Relaxed structures from a DFT study of a Si dangling bond (backed by three Si) near the interface of Al2O3 on Si(001)

They can include metastable forms and reference structures, such as a clean host or a free molecule. Learned potentials proposed many of the starting structures, and made any amorphous part.

A reaction's end (Al54H5O93Si104, charge +1), relaxed in r2SCAN:
256
Lattice="10.8885 0 0 0 10.8885 0 0.0498 0.3116 31.9149" pbc="T T T"
O 1.451 4.249 0.015
O 4.026 7.062 0.106
Si 8.35 2.58 0.54
Si 0.275 5.326 0.526
Si 5.111 5.9 0.534
Si 5.99 10.439 0.487
Si 7.72 8.769 0.632
Si 10.671 0.44 0.702
Si 2.565 3.189 0.681
Si 3.038 8.213 0.728
Si 6.856 1.339 1.841
Si 9.55 4.195 1.822
Si 6.794 6.976 1.835
Si 1.426 1.555 1.943
Si 1.391 6.953 1.859
Si 9.476 9.691 1.889
Si 4.102 4.331 1.983
Si 4.291 9.685 1.979
Si 2.829 0.158 3.228
Si 5.509 2.836 3.156
Si 8.2 5.6 3.151
Si 0.023 8.319 3.189
Si 10.885 2.878 3.287
Si 2.719 5.642 3.335
Si 8.193 0.14 3.351
Si 5.524 8.274 3.36
Si 6.855 4.22 4.538
Si 4.147 1.535 4.598
Si 1.37 4.242 4.645
Si 9.547 6.956 4.566
Si 1.411 9.682 4.554
Si 9.561 1.518 4.664
Si 4.106 6.965 4.68
Si 6.865 9.643 4.702
Si 5.493 5.565 5.949
Si 0.063 0.141 5.956
Si 5.48 0.158 5.991
Si 2.761 2.871 5.966
Si 8.188 2.895 5.976
Si 0.013 5.613 5.974
Si 2.741 8.341 5.983
Si 8.233 8.286 6.011
Si 1.406 1.5 7.336
Si 6.845 1.523 7.349
Si 4.127 4.229 7.319
Si 9.553 4.246 7.343
Si 6.843 6.923 7.341
Si 1.392 6.968 7.34
Si 4.106 9.685 7.347
Si 9.599 9.676 7.332
Si 2.749 0.142 8.713
Si 8.23 0.148 8.687
Si 0.029 2.864 8.688
Si 5.473 2.886 8.694
Si 2.773 5.593 8.678
Si 8.204 5.59 8.717
Si 0.048 8.331 8.706
Si 5.478 8.306 8.689
Si 4.118 1.513 10.037
Si 1.4 4.232 10.03
Si 6.863 9.668 10.038
Si 9.567 1.505 10.088
Si 6.843 4.227 10.069
Si 4.13 6.939 10.068
Si 9.564 6.985 10.051
Si 1.39 9.675 10.095
Si 5.518 0.177 11.366
Si 2.741 2.849 11.387
Si 8.173 2.855 11.442
Si 0.041 5.615 11.371
Si 5.531 5.609 11.443
Si 2.756 8.291 11.423
Si 8.207 8.321 11.439
Si 0.025 0.138 11.477
Si 4.157 4.175 12.697
Si 9.537 4.29 12.711
Si 4.179 9.685 12.673
Si 1.401 1.518 12.81
Si 6.828 1.48 12.841
Si 1.376 6.931 12.788
Si 6.9 6.964 12.856
Si 9.517 9.678 12.856
Si 2.818 5.517 14.013
Si 10.84 2.941 14.061
Si 5.523 8.418 14.104
Si 2.85 10.987 14.063
Si 5.446 2.859 14.169
Si 8.269 5.57 14.233
Si 10.871 8.272 14.175
Si 8.148 0.143 14.282
Si 4.144 6.97 15.266
Si 1.439 4.19 15.371
Si 1.431 9.671 15.375
Si 9.496 1.657 15.527
Si 6.82 4.194 15.541
Si 4.097 1.467 15.56
Si 9.592 6.937 15.697
Si 6.762 9.674 15.721
Si 0.458 0.605 16.421
Si 2.159 2.281 16.572
Si 2.667 8.135 16.624
Si 5.677 5.9 16.653
Si 0.515 5.801 16.769
Si 7.949 2.728 17.045
Si 7.962 8.092 17.039
Si 5.589 0.423 17.093
O 1.569 7.013 17.18
O 6.84 6.896 17.312
O 6.961 1.38 17.513
H 4.877 5.358 17.769
O 3.596 8.72 17.799
H 0.149 0.322 17.853
O 2.203 2.351 18.238
O 0.43 5.032 18.218
O 8.502 8.749 18.41
O 8.275 3.343 18.481
O 5.196 0.366 18.737
Al 1.085 3.621 19.245
Al 1.616 0.849 19.279
O 1.506 10.023 19.282
Al 7.023 0.89 19.404
Al 3.735 8.27 19.456
O 8.785 0.613 19.603
O 2.528 4.671 19.575
O 5.437 7.62 19.604
O 0.351 2.053 19.687
Al 1.178 6.044 19.746
O 5.457 4.684 19.833
O 7.935 5.618 19.86
Al 8.648 9.645 19.935
Al 6.273 6.163 20.019
O 2.258 7.472 20.011
Al 7.616 3.783 20.141
O 10.701 7.2 20.095
O 6.583 2.287 20.33
Al 0.863 8.775 20.348
O 6.91 10.178 20.344
Al 4.443 0.202 20.416
O 2.898 1.044 20.507
Al 9.834 1.61 20.624
Al 3.927 4.421 20.562
O 0.326 4.668 20.596
Al 9.126 6.643 20.696
O 4.287 9.396 20.713
O 10.174 9.624 20.808
Al 6.029 8.713 20.974
O 8.081 8.113 21.089
O 9.074 3.145 21.165
O 4.143 3.037 21.632
O 6.12 6.611 21.784
O 5.214 0.731 21.94
O 10.612 0.931 22.045
O 3.416 5.492 21.994
Al 2.842 1.883 22.065
Al 5.856 2.496 22.068
O 6.934 4.053 22.068
Al 10.425 4.438 22.135
O 1.386 9.21 22.109
O 9.091 5.706 22.234
O 1.543 3.077 22.402
Al 10.657 10.036 22.512
Al 4.659 6.463 22.742
O 6.22 9.128 22.748
O 7.37 1.662 22.92
Al 8.213 8.444 22.884
Al 6.665 10.925 22.909
Al 8.328 3.115 22.977
Al 2.179 4.63 22.956
O 0.723 5.587 23.065
Al 7.229 5.578 23.092
O 10.002 8.311 23.182
O 2.207 0.855 23.338
O 3.993 7.963 23.268
O 8.339 10.208 23.286
O 10.073 3.173 23.448
Al 2.435 8.76 23.399
Al 0.438 1.818 23.494
Al 10.91 6.987 23.928
O 5.303 2.729 23.977
O 5.492 5.58 23.993
O 7.671 7.15 23.966
O 10.757 10.817 24.249
O 7.96 4.356 24.318
Al 5 9.159 24.283
O 3.002 4.128 24.418
O 5.722 10.818 24.507
O 1.472 7.829 24.562
Al 4.76 4.207 24.7
O 3.189 9.704 24.789
Al 9.149 10.469 24.846
Al 2.154 0.451 25.086
Al 5.087 1.422 25.096
O 1.05 2.055 25.294
O 10.26 6.183 25.364
Al 8.878 5.081 25.591
Al 7.423 7.68 25.644
O 3.458 1.574 25.713
O 5.74 8.294 25.664
O 8.597 9.032 25.748
Al 2.328 3.164 25.838
Al 2.067 8.483 26.141
O 8.573 0.583 26.226
O 1.424 10.254 26.43
O 4.492 4.33 26.486
O 1.867 4.92 26.533
O 7.737 6.114 26.468
O 5.887 2.014 26.576
O 9.89 4.252 26.814
O 3.493 7.437 26.757
Al 0.314 5.744 26.881
Al 3.406 5.703 27.052
Al 7.373 1.395 27.195
O 0.846 7.558 27.171
Al 5.195 8.116 27.425
Al 8.214 9.784 27.377
O 2.707 2.885 27.734
Al 4.719 2.856 27.674
O 7.258 8.315 27.73
Al 0.382 10.941 27.679
Al 9.683 3.035 28.017
O 9.957 9.77 28.003
O 7.979 2.686 28.183
Al 7.604 6.606 28.19
O 7.053 10.917 28.241
O 10.612 1.566 28.345
O 5.662 6.545 28.275
Al 10.601 8.157 28.344
O 4.672 9.435 28.375
O 9.443 6.915 28.542
O 0.535 5.25 28.665
O 4.402 1.345 28.768
O 3.315 5.278 28.841
Al 2.674 1.517 28.934
O 5.6 3.779 28.948
Al 1.911 4.184 28.872
O 1.742 10.893 28.929
Al 5.446 10.76 29.119
O 7.986 5.251 29.325
Al 4.994 5.399 29.42
Al 7.275 3.664 29.534
Al 9.844 5.442 29.619
O 9.932 3.566 29.715
O 1.639 2.67 29.9
O 0.441 8.51 29.943
Al 10.835 2.095 30.208
Al 1.357 9.967 30.391
H 0.276 7.739 30.554
O 5.676 10.925 30.837
O 0.35 0.403 31.033
O 5.536 5.539 31.033
O 7.53 3.144 31.137
O 10.485 6.211 31.09
H 8.198 8.708 31.159
H 3.433 2.892 31.51
O 2.548 9.478 31.452
O 9.781 1.989 31.874

A reaction's end (Al54H5O93Si104, charge +1), relaxed in r2SCAN:
256
Lattice="10.8885 0 0 0 10.8885 0 0.0498 0.3116 31.9149" pbc="T T T"
O 1.45 4.272 0.015
O 4.03 7.084 0.087
Si 8.355 2.573 0.526
Si 5.109 5.919 0.522
Si 6.002 10.448 0.483
Si 0.315 5.343 0.587
Si 7.73 8.78 0.632
Si 10.678 0.431 0.684
Si 2.573 3.201 0.668
Si 3.053 8.254 0.696
Si 6.86 1.35 1.842
Si 9.541 4.207 1.804
Si 6.794 6.991 1.827
Si 1.431 1.561 1.921
Si 1.418 7 1.862
Si 9.48 9.703 1.893
Si 4.104 4.348 1.974
Si 4.303 9.7 1.978
Si 5.512 2.852 3.149
Si 8.201 5.617 3.143
Si 2.836 0.175 3.218
Si 0.025 8.338 3.193
Si 0.008 2.894 3.268
Si 2.728 5.659 3.331
Si 8.198 0.152 3.351
Si 5.533 8.289 3.358
Si 6.86 4.233 4.531
Si 4.152 1.549 4.592
Si 1.374 4.257 4.636
Si 9.553 6.967 4.563
Si 1.42 9.7 4.551
Si 9.568 1.537 4.652
Si 4.115 6.981 4.677
Si 6.871 9.656 4.702
Si 0.07 0.159 5.949
Si 5.5 5.578 5.945
Si 5.484 0.172 5.987
Si 2.765 2.886 5.959
Si 8.195 2.909 5.969
Si 0.018 5.624 5.971
Si 8.238 8.298 6.009
Si 2.748 8.355 5.98
Si 1.412 1.514 7.332
Si 6.851 1.535 7.344
Si 4.133 4.241 7.313
Si 9.558 4.258 7.339
Si 6.849 6.935 7.339
Si 1.397 6.98 7.335
Si 4.112 9.698 7.345
Si 9.606 9.69 7.325
Si 2.753 0.153 8.71
Si 8.235 0.159 8.683
Si 0.033 2.874 8.685
Si 5.477 2.896 8.69
Si 2.778 5.604 8.674
Si 8.208 5.601 8.715
Si 0.053 8.343 8.701
Si 5.483 8.317 8.686
Si 4.123 1.523 10.033
Si 1.405 4.243 10.027
Si 9.568 6.996 10.047
Si 6.868 9.679 10.035
Si 9.571 1.515 10.084
Si 6.847 4.237 10.066
Si 4.135 6.949 10.065
Si 1.394 9.685 10.091
Si 5.522 0.187 11.363
Si 2.745 2.858 11.384
Si 8.176 2.864 11.439
Si 0.045 5.625 11.367
Si 5.534 5.618 11.441
Si 2.759 8.3 11.42
Si 8.211 8.33 11.437
Si 0.028 0.147 11.474
Si 4.161 4.184 12.695
Si 9.54 4.299 12.707
Si 4.183 9.693 12.671
Si 1.404 1.526 12.807
Si 6.831 1.488 12.839
Si 1.38 6.939 12.785
Si 6.903 6.972 12.854
Si 9.521 9.687 12.854
Si 2.82 5.524 14.011
Si 10.842 2.947 14.058
Si 5.525 8.425 14.102
Si 2.852 10.994 14.061
Si 5.448 2.866 14.168
Si 8.271 5.576 14.231
Si 10.874 8.279 14.173
Si 8.15 0.151 14.28
Si 4.146 6.976 15.264
Si 1.441 4.194 15.369
Si 1.435 9.677 15.373
Si 9.498 1.663 15.525
Si 6.823 4.199 15.541
Si 4.099 1.473 15.559
Si 9.595 6.942 15.694
Si 6.765 9.681 15.719
Si 0.458 0.608 16.419
Si 2.159 2.284 16.572
Si 2.669 8.139 16.623
Si 5.68 5.906 16.652
Si 0.517 5.804 16.767
Si 7.951 2.73 17.046
Si 7.966 8.097 17.035
Si 5.59 0.427 17.093
O 1.57 7.018 17.174
O 6.843 6.904 17.305
O 6.962 1.382 17.512
H 4.884 5.364 17.771
O 3.597 8.72 17.8
H 0.149 0.325 17.851
O 2.199 2.352 18.237
O 0.432 5.034 18.215
O 8.507 8.752 18.407
O 8.279 3.344 18.481
O 5.196 0.368 18.735
Al 1.079 3.62 19.247
Al 1.614 0.846 19.28
O 1.502 10.021 19.282
Al 7.024 0.887 19.405
Al 3.735 8.266 19.457
O 8.785 0.61 19.603
O 2.521 4.668 19.582
O 5.436 7.614 19.607
O 0.35 2.05 19.689
Al 1.174 6.042 19.75
O 5.448 4.683 19.833
O 7.931 5.614 19.863
Al 8.649 9.641 19.936
Al 6.27 6.157 20.029
O 2.256 7.47 20.01
Al 7.62 3.778 20.144
O 10.699 7.199 20.097
O 6.584 2.285 20.329
O 6.909 10.173 20.338
Al 4.443 0.2 20.417
Al 0.862 8.774 20.352
O 2.897 1.042 20.507
Al 9.834 1.604 20.627
Al 3.922 4.417 20.567
O 0.312 4.667 20.591
Al 9.125 6.638 20.7
O 4.287 9.394 20.71
O 10.173 9.622 20.811
Al 6.029 8.711 20.974
O 8.079 8.109 21.089
O 9.073 3.138 21.167
O 4.142 3.031 21.633
O 6.118 6.603 21.79
O 5.217 0.726 21.939
O 10.611 0.926 22.049
O 3.414 5.487 22
Al 2.836 1.882 22.064
Al 5.855 2.492 22.069
O 6.933 4.048 22.07
Al 10.425 4.434 22.137
O 1.385 9.202 22.114
O 9.088 5.699 22.237
O 1.541 3.081 22.398
Al 10.655 10.03 22.517
Al 4.659 6.457 22.749
O 6.221 9.124 22.748
O 7.368 1.659 22.922
Al 8.209 8.44 22.887
Al 6.666 10.921 22.914
Al 8.328 3.109 22.979
Al 2.176 4.629 22.963
O 0.72 5.587 23.062
Al 7.227 5.571 23.097
O 9.998 8.302 23.184
O 2.199 0.859 23.337
O 3.99 7.957 23.27
O 8.342 10.205 23.284
O 10.073 3.17 23.449
Al 2.431 8.752 23.407
Al 0.437 1.815 23.496
Al 10.906 6.981 23.934
O 5.295 2.723 23.978
O 5.49 5.571 23.999
O 7.668 7.144 23.967
O 7.959 4.348 24.321
Al 4.993 9.156 24.285
O 10.762 10.805 24.251
O 2.993 4.13 24.429
O 5.723 10.812 24.509
O 1.468 7.821 24.571
Al 4.754 4.2 24.705
O 3.188 9.707 24.78
Al 9.15 10.466 24.849
Al 2.142 0.438 25.085
Al 5.079 1.413 25.094
O 1.041 2.05 25.294
O 10.263 6.166 25.367
Al 8.878 5.071 25.596
Al 7.417 7.674 25.645
O 3.449 1.564 25.709
O 5.732 8.285 25.664
O 8.58 9.032 25.741
Al 2.323 3.149 25.841
O 8.583 0.589 26.222
Al 2.046 8.466 26.161
O 1.422 10.239 26.434
O 4.484 4.316 26.49
O 7.733 6.103 26.464
O 5.878 1.998 26.577
O 1.856 4.898 26.564
O 9.878 4.251 26.84
O 3.486 7.424 26.758
Al 0.308 5.757 26.898
Al 3.402 5.691 27.056
Al 7.365 1.372 27.187
O 0.834 7.547 27.19
Al 5.188 8.101 27.423
Al 8.225 9.758 27.385
Al 4.708 2.835 27.677
O 2.708 2.856 27.737
O 7.256 8.296 27.729
Al 0.383 10.9 27.702
Al 9.674 2.997 28.006
O 9.951 9.738 28.006
O 7.97 2.663 28.183
Al 7.601 6.593 28.184
O 7.053 10.895 28.233
O 10.607 1.541 28.347
O 5.659 6.528 28.27
Al 10.637 8.143 28.439
O 4.674 9.414 28.384
O 9.448 6.889 28.539
O 0.539 5.243 28.686
O 4.4 1.326 28.774
Al 1.911 4.163 28.848
O 3.312 5.261 28.843
Al 2.669 1.486 28.948
O 1.734 10.873 28.943
O 5.59 3.763 28.951
Al 5.447 10.743 29.118
O 7.978 5.232 29.324
Al 4.989 5.386 29.417
Al 7.264 3.641 29.525
Al 9.826 5.399 29.56
O 9.928 3.548 29.71
O 1.634 2.661 29.899
O 0.437 8.439 30.001
Al 10.839 2.064 30.194
Al 1.31 9.877 30.383
H 10.886 7.187 30.749
O 5.696 10.924 30.833
O 0.339 0.381 31.025
O 5.535 5.544 31.029
O 7.526 3.134 31.131
O 10.507 6.264 31.079
H 8.215 8.722 31.162
H 3.438 2.931 31.483
O 2.573 9.55 31.452
O 9.783 1.986 31.872

A reaction's end (Al54H5O93Si104, charge +1), relaxed in r2SCAN:
256
Lattice="10.8885 0 0 0 10.8885 0 0.0498 0.3116 31.9149" pbc="T T T"
O 1.425 4.228 0.045
O 4.035 7.076 0.081
Si 8.332 2.536 0.494
Si 0.22 5.29 0.522
Si 5.097 5.9 0.529
Si 7.732 8.742 0.64
Si 10.696 0.439 0.666
Si 2.542 3.179 0.692
Si 3.032 8.233 0.673
Si 6.038 10.431 0.684
Si 9.517 4.157 1.832
Si 1.371 6.96 1.791
Si 6.782 6.961 1.839
Si 6.889 1.367 1.922
Si 9.494 9.698 1.872
Si 1.408 1.551 1.96
Si 4.086 4.332 1.978
Si 4.252 9.657 2.012
Si 2.812 0.164 3.245
Si 5.489 2.853 3.181
Si 8.189 5.583 3.155
Si 0.026 8.309 3.166
Si 10.859 2.86 3.303
Si 2.695 5.662 3.303
Si 8.232 0.123 3.379
Si 5.535 8.269 3.373
Si 4.138 1.533 4.611
Si 6.846 4.225 4.555
Si 1.358 4.251 4.627
Si 9.547 6.951 4.554
Si 1.399 9.669 4.556
Si 9.57 1.509 4.701
Si 4.09 6.959 4.672
Si 6.87 9.641 4.714
Si 0.068 0.126 5.976
Si 5.479 0.157 5.997
Si 2.746 2.88 5.962
Si 8.181 2.892 5.987
Si 5.479 5.567 5.955
Si 10.896 5.612 5.972
Si 2.736 8.336 5.984
Si 8.236 8.276 6.013
Si 1.406 1.501 7.341
Si 4.116 4.228 7.322
Si 9.55 4.246 7.345
Si 6.838 6.921 7.343
Si 1.386 6.964 7.342
Si 4.102 9.681 7.348
Si 9.596 9.665 7.343
Si 6.839 1.52 7.359
Si 2.749 0.141 8.716
Si 8.226 0.143 8.693
Si 0.024 2.861 8.691
Si 5.464 2.884 8.698
Si 2.766 5.591 8.683
Si 8.199 5.587 8.72
Si 0.046 8.323 8.714
Si 5.474 8.304 8.691
Si 4.114 1.51 10.042
Si 1.394 4.229 10.034
Si 6.858 9.665 10.042
Si 9.563 1.502 10.091
Si 6.838 4.224 10.071
Si 4.126 6.936 10.07
Si 9.559 6.979 10.056
Si 1.387 9.673 10.097
Si 5.515 0.175 11.37
Si 2.736 2.846 11.39
Si 8.168 2.851 11.444
Si 0.035 5.611 11.375
Si 5.527 5.607 11.445
Si 2.753 8.289 11.425
Si 8.203 8.318 11.442
Si 0.021 0.135 11.479
Si 4.153 4.172 12.698
Si 9.531 4.286 12.713
Si 4.175 9.683 12.677
Si 1.396 1.515 12.813
Si 6.824 1.477 12.844
Si 1.372 6.929 12.789
Si 6.895 6.961 12.858
Si 9.513 9.676 12.858
Si 2.814 5.515 14.013
Si 10.835 2.937 14.062
Si 5.52 8.417 14.106
Si 2.845 10.985 14.066
Si 5.44 2.856 14.171
Si 8.264 5.566 14.235
Si 10.867 8.269 14.176
Si 8.144 0.14 14.285
Si 4.14 6.968 15.265
Si 1.435 4.187 15.369
Si 1.426 9.669 15.377
Si 9.492 1.653 15.528
Si 6.816 4.19 15.542
Si 4.094 1.464 15.564
Si 9.589 6.934 15.697
Si 6.759 9.672 15.725
Si 0.453 0.602 16.424
Si 2.154 2.279 16.572
Si 2.664 8.133 16.624
Si 5.674 5.898 16.651
Si 0.513 5.798 16.767
Si 7.946 2.724 17.045
Si 7.962 8.089 17.041
Si 5.587 0.421 17.099
O 1.567 7.011 17.178
O 6.84 6.891 17.308
O 6.959 1.377 17.514
H 4.871 5.358 17.766
O 3.596 8.72 17.794
H 0.143 0.32 17.855
O 2.196 2.351 18.237
O 0.43 5.027 18.212
O 8.505 8.747 18.41
O 8.277 3.345 18.476
O 5.196 0.362 18.74
Al 1.078 3.619 19.248
Al 1.621 0.846 19.282
O 1.517 10.021 19.279
Al 7.025 0.886 19.408
Al 3.741 8.272 19.453
O 8.787 0.611 19.602
O 2.523 4.669 19.578
O 5.445 7.627 19.59
O 0.356 2.047 19.699
Al 1.179 6.045 19.742
O 5.452 4.692 19.825
O 7.937 5.62 19.853
Al 8.654 9.642 19.938
Al 6.275 6.167 20.006
O 2.264 7.469 20.005
Al 7.621 3.783 20.139
O 10.705 7.203 20.088
O 6.584 2.289 20.324
Al 0.871 8.774 20.348
O 6.913 10.174 20.342
Al 4.447 11.085 20.424
O 2.904 1.044 20.506
Al 9.833 1.605 20.63
Al 3.926 4.424 20.559
O 0.312 4.673 20.586
Al 9.13 6.643 20.691
O 4.292 9.391 20.717
O 10.187 9.631 20.804
Al 6.036 8.706 20.978
O 8.093 8.116 21.087
O 9.072 3.141 21.16
O 4.148 3.038 21.624
O 6.122 6.625 21.769
O 5.223 0.731 21.942
O 3.423 5.493 21.994
O 10.601 0.934 22.061
Al 2.841 1.895 22.055
Al 5.86 2.498 22.063
O 6.936 4.057 22.058
Al 10.433 4.451 22.135
O 1.395 9.2 22.109
O 9.089 5.705 22.228
O 1.552 3.102 22.394
Al 10.67 10.033 22.513
Al 4.668 6.468 22.734
O 6.233 9.132 22.75
O 7.371 1.67 22.919
Al 8.219 8.446 22.885
Al 6.68 10.928 22.914
Al 8.334 3.119 22.968
Al 2.186 4.647 22.965
O 0.729 5.604 23.053
Al 7.236 5.579 23.085
O 10.008 8.306 23.181
O 2.186 0.881 23.323
O 4.001 7.958 23.271
O 8.364 10.215 23.272
O 10.081 3.188 23.439
Al 2.442 8.754 23.406
Al 0.45 1.84 23.483
Al 10.917 6.991 23.938
O 5.289 2.736 23.97
O 5.501 5.582 23.978
O 7.667 7.148 23.957
O 7.96 4.354 24.311
Al 4.995 9.17 24.283
O 10.801 10.781 24.257
O 2.995 4.158 24.444
O 5.738 10.822 24.509
O 1.484 7.822 24.575
Al 4.765 4.219 24.697
O 3.2 9.738 24.741
Al 9.179 10.447 24.838
Al 2.116 0.425 25.067
Al 5.059 1.416 25.071
O 1.032 2.062 25.286
O 10.269 6.167 25.357
Al 8.882 5.075 25.586
Al 7.414 7.675 25.636
O 3.432 1.558 25.679
O 5.731 8.306 25.675
O 8.588 9.019 25.721
Al 2.328 3.14 25.831
O 8.577 0.572 26.19
Al 2.023 8.448 26.186
O 1.444 10.219 26.446
O 4.536 4.364 26.481
O 7.739 6.111 26.46
O 5.861 1.988 26.563
O 1.871 4.89 26.62
O 9.894 4.241 26.804
O 3.497 7.455 26.782
Al 0.291 5.758 26.911
Al 7.373 1.38 27.132
Al 3.432 5.717 27.061
O 0.822 7.526 27.187
Al 8.256 9.756 27.361
Al 5.221 8.112 27.45
O 2.794 2.878 27.713
Al 4.746 2.889 27.66
O 7.255 8.316 27.721
Al 0.421 10.868 27.74
Al 9.695 2.991 27.973
O 9.954 9.732 27.981
O 7.978 2.675 28.109
Al 7.632 6.607 28.186
O 7.07 10.923 28.225
O 10.628 1.531 28.326
O 5.681 6.54 28.283
O 9.445 6.904 28.543
Al 10.666 8.137 28.49
O 4.724 9.385 28.501
O 0.508 5.235 28.687
O 4.452 1.357 28.814
Al 1.92 4.217 28.781
O 3.348 5.277 28.84
Al 2.71 1.561 28.943
O 5.631 3.767 28.949
O 1.819 10.955 28.925
Al 5.477 10.786 29.051
O 7.967 5.239 29.328
Al 5.025 5.388 29.424
Al 7.327 3.634 29.489
Al 9.823 5.424 29.619
O 9.869 3.513 29.683
O 1.642 2.728 29.844
O 0.585 8.588 29.899
Al 10.862 2.09 30.162
Al 1.428 9.953 30.364
O 5.862 0.348 30.886
H 6.18 1.277 30.868
O 0.425 0.446 31.024
O 5.543 5.516 31.048
O 7.453 2.938 31.072
H 8.128 8.758 31.132
O 10.287 6.032 31.168
H 3.398 2.852 31.524
O 2.688 9.625 31.453
O 9.768 1.966 31.861
